Relaxed point defects in AgRbSnMgO4 (P21/c)

Each is one defect in a periodic cell, named by the atoms that it adds and removes. Nearby atoms may have rearranged, and its site needn't be the most stable one. Unless it was free, the lattice is the bulk crystal's, which may come from another functional.

Pd in place of one Ag atom (Ag31Mg32O128PdRb32Sn32, atomic moments summing to 0.9 μB), relaxed in r2SCAN:
256
Lattice="-12.567 0 11.0344 -12.6863 0 -11.0391 0.0597 -12.7888 11.0368" pbc="T T T"
Ag -12.685 -3.996 -6.91
O -14.737 -0.836 -6.893
Ag -12.641 -0.798 -6.889
O -10.573 -0.77 -6.893
Sn -15.757 -2.443 -5.969
Mg -9.586 -0.844 -5.051
O -16.83 -0.859 -5.035
Ag -12.671 -5.597 -4.152
O -14.739 -5.625 -4.147
O -10.575 -5.558 -4.147
O -14.723 -2.358 -4.132
Ag -12.627 -2.395 -4.123
O -10.559 -2.429 -4.132
O -8.467 -4.059 -3.246
Mg -15.712 -4.039 -3.228
Sn -15.743 -0.75 -3.209
O -8.456 -0.75 -3.208
O -16.827 -5.645 -2.312
Sn -9.539 -5.643 -2.313
Mg -9.571 -2.355 -2.292
O -16.815 -2.334 -2.276
Ag -12.656 -10.39 -1.393
O -14.708 -7.23 -1.377
Ag -12.612 -7.192 -1.372
O -10.544 -7.164 -1.376
Rb -18.875 -4.005 -1.417
O -14.723 -3.962 -1.387
Ag -12.656 -3.991 -1.39
O -10.561 -4.035 -1.386
Rb -6.247 -4.005 -1.414
Rb -19.021 -0.807 -1.351
O -14.709 -0.833 -1.372
O -10.542 -0.769 -1.37
Ag -12.612 -0.756 -1.299
Rb -6.394 -0.808 -1.346
Sn -15.728 -8.838 -0.452
Mg -15.697 -5.55 -0.47
O -8.453 -5.534 -0.488
O -21.068 -2.451 -0.453
O -8.44 -2.452 -0.452
Sn -15.73 -2.441 -0.451
Sn -3.102 -2.443 -0.45
O -16.811 -3.942 0.448
Sn -9.524 -3.95 0.447
O -4.184 -3.945 0.449
O -16.8 -7.253 0.483
Mg -9.556 -7.238 0.465
O -16.799 -0.853 0.483
O -4.174 -0.86 0.485
Mg -22.182 -0.844 0.463
Mg -9.553 -0.843 0.467
Rb -18.859 -5.588 1.343
Rb -6.233 -5.587 1.345
O -14.709 -12.019 1.371
Ag -12.641 -11.991 1.367
O -10.545 -11.953 1.372
O -14.693 -8.752 1.383
Ag -12.597 -8.793 1.387
O -10.529 -8.824 1.384
O -14.709 -5.623 1.371
Ag -12.641 -5.589 1.368
O -10.546 -5.556 1.371
O -23.156 -2.43 1.382
Rb -19.004 -2.39 1.409
O -14.693 -2.354 1.383
O -10.526 -2.425 1.386
Rb -6.379 -2.39 1.412
O -2.067 -2.359 1.385
Ag -12.593 -2.326 1.384
O -8.437 -10.453 2.272
Mg -15.683 -10.433 2.29
Sn -15.713 -7.145 2.309
O -8.426 -7.143 2.307
O -21.063 -4.059 2.269
O -8.437 -4.058 2.272
Mg -15.681 -4.038 2.29
Mg -3.056 -4.04 2.292
Sn -3.088 -0.751 2.311
O -21.052 -0.749 2.305
Sn -15.712 -0.745 2.306
O -8.425 -0.746 2.305
O -16.797 -12.04 3.207
Sn -9.509 -12.038 3.206
Mg -9.54 -8.75 3.225
O -16.786 -8.73 3.242
Sn -22.135 -5.644 3.203
O -16.797 -5.645 3.207
Sn -9.509 -5.643 3.205
O -4.17 -5.647 3.209
Mg -22.166 -2.355 3.222
Mg -9.537 -2.355 3.224
O -16.783 -2.335 3.239
O -4.16 -2.336 3.245
Rb -18.846 -10.399 4.102
O -14.693 -10.359 4.13
Ag -12.625 -10.39 4.127
O -10.529 -10.431 4.133
Rb -6.217 -10.398 4.103
O -14.677 -7.23 4.143
Ag -12.582 -7.192 4.147
O -10.514 -7.164 4.143
O -23.156 -4.036 4.128
Rb -18.845 -4.004 4.101
O -14.691 -3.963 4.128
Ag -12.623 -3.991 4.122
O -10.528 -4.034 4.129
Rb -6.217 -4.004 4.104
O -2.067 -3.965 4.133
O -14.678 -0.833 4.138
Ag -12.582 -0.766 4.089
O -10.514 -0.771 4.141
Rb -18.991 -7.201 4.169
Rb -6.366 -7.201 4.171
Rb -18.989 -0.807 4.167
Rb -6.366 -0.806 4.171
Mg -15.666 -11.945 5.049
O -8.422 -11.93 5.033
Mg -15.666 -5.55 5.048
O -21.049 -5.535 5.029
O -8.423 -5.534 5.031
O -21.039 -8.846 5.064
Sn -15.697 -8.838 5.067
O -8.412 -8.845 5.069
Sn -3.071 -8.839 5.066
Mg -3.04 -5.551 5.051
O -21.039 -2.45 5.066
Sn -15.698 -2.443 5.065
O -8.412 -2.45 5.067
O -16.781 -10.339 5.965
Sn -9.495 -10.346 5.968
O -4.154 -10.34 5.964
O -16.77 -7.255 6.002
O -4.144 -7.255 6.002
Mg -22.153 -7.239 5.981
Mg -9.527 -7.239 5.984
Sn -22.122 -3.951 5.964
Sn -9.495 -3.951 5.966
O -16.78 -3.944 5.963
O -4.154 -3.944 5.968
O -16.77 -0.859 5.998
Mg -9.526 -0.844 5.983
Rb -18.829 -11.982 6.861
O -14.677 -12.019 6.891
Ag -12.61 -11.991 6.891
O -10.515 -11.954 6.895
Rb -6.203 -11.982 6.864
O -23.127 -8.825 6.898
Rb -18.976 -8.785 6.928
O -14.664 -8.754 6.904
Ag -12.568 -8.799 6.914
O -10.5 -8.825 6.905
Rb -6.348 -8.785 6.931
O -2.037 -8.754 6.901
Rb -18.829 -5.587 6.861
O -14.679 -5.625 6.89
Ag -12.611 -5.597 6.885
O -10.516 -5.559 6.89
Rb -6.203 -5.588 6.864
Rb -18.975 -2.39 6.928
O -14.663 -2.358 6.899
Ag -12.567 -2.395 6.898
O -10.5 -2.429 6.902
Rb -6.348 -2.39 6.93
O -21.035 -10.453 7.786
O -8.407 -10.452 7.794
Mg -15.653 -10.435 7.808
Mg -3.026 -10.434 7.809
O -21.023 -7.143 7.823
Sn -15.683 -7.147 7.828
O -8.397 -7.144 7.826
Sn -3.058 -7.146 7.829
O -8.407 -4.058 7.79
Mg -15.653 -4.039 7.807
Sn -15.684 -0.751 7.825
O -8.396 -0.749 7.826
Sn -22.106 -12.038 8.72
O -16.769 -12.04 8.723
Sn -9.477 -12.039 8.727
O -4.14 -12.04 8.725
Mg -9.512 -8.75 8.745
Mg -22.137 -8.75 8.739
O -16.767 -5.647 8.725
Sn -9.48 -5.644 8.724
Mg -9.51 -2.356 8.742
O -16.757 -8.733 8.761
O -4.129 -8.731 8.761
O -16.756 -2.336 8.758
O -23.126 -10.43 9.645
Rb -18.815 -10.4 9.619
Rb -6.19 -10.399 9.625
O -2.037 -10.359 9.649
O -14.664 -3.965 9.648
Ag -12.596 -3.996 9.644
O -10.5 -4.037 9.649
O -14.666 -10.363 9.651
Ag -12.599 -10.432 9.711
O -10.5 -10.433 9.653
Rb -18.962 -7.201 9.686
O -14.648 -7.233 9.663
Ag -12.553 -7.197 9.667
O -10.486 -7.165 9.663
Rb -6.335 -7.202 9.689
O -14.648 -0.836 9.659
Ag -12.552 -0.799 9.664
O -10.484 -0.77 9.66
O -21.019 -11.93 10.546
O -8.393 -5.535 10.549
Mg -15.636 -11.947 10.568
O -8.393 -11.933 10.555
Mg -3.01 -11.945 10.568
O -21.009 -8.845 10.583
Sn -15.671 -8.84 10.586
O -8.383 -8.845 10.586
Mg -15.637 -5.552 10.567
Sn -22.092 -10.346 11.481
O -16.749 -10.345 11.485
Sn -9.465 -10.348 11.485
O -4.125 -10.339 11.485
O -16.741 -7.256 11.52
Mg -9.498 -7.24 11.503
Sn -9.466 -3.952 11.484
Rb -18.798 -11.982 12.379
O -14.623 -12.019 12.409
Pd -12.581 -11.989 12.419
O -10.501 -11.952 12.411
Rb -6.172 -11.982 12.384
Ag -12.541 -8.866 12.43
Rb -18.945 -8.785 12.446
O -14.637 -8.759 12.42
O -10.471 -8.827 12.423
Rb -6.32 -8.786 12.449
O -14.649 -5.627 12.408
Ag -12.581 -5.605 12.403
O -10.486 -5.56 12.409
Ag -12.538 -2.399 12.425
O -8.378 -10.457 13.307
Mg -15.622 -10.435 13.323
Sn -15.654 -7.147 13.346
O -8.366 -7.144 13.343
O -16.737 -12.038 14.236
Sn -9.449 -12.038 14.241
Mg -9.479 -8.751 14.26
O -16.728 -8.728 14.279
Ag -12.569 -10.425 15.102
O -14.637 -10.362 15.161
O -10.47 -10.431 15.162
O -14.615 -7.232 15.178
Ag -12.521 -7.199 15.18
O -10.454 -7.166 15.179
Mg -15.608 -11.945 16.081
O -8.363 -11.93 16.069
Sn -9.437 -10.347 17
O -14.62 -12.019 17.922
Ag -12.552 -11.992 17.916
O -10.458 -11.954 17.924
Ag -12.508 -8.796 17.937
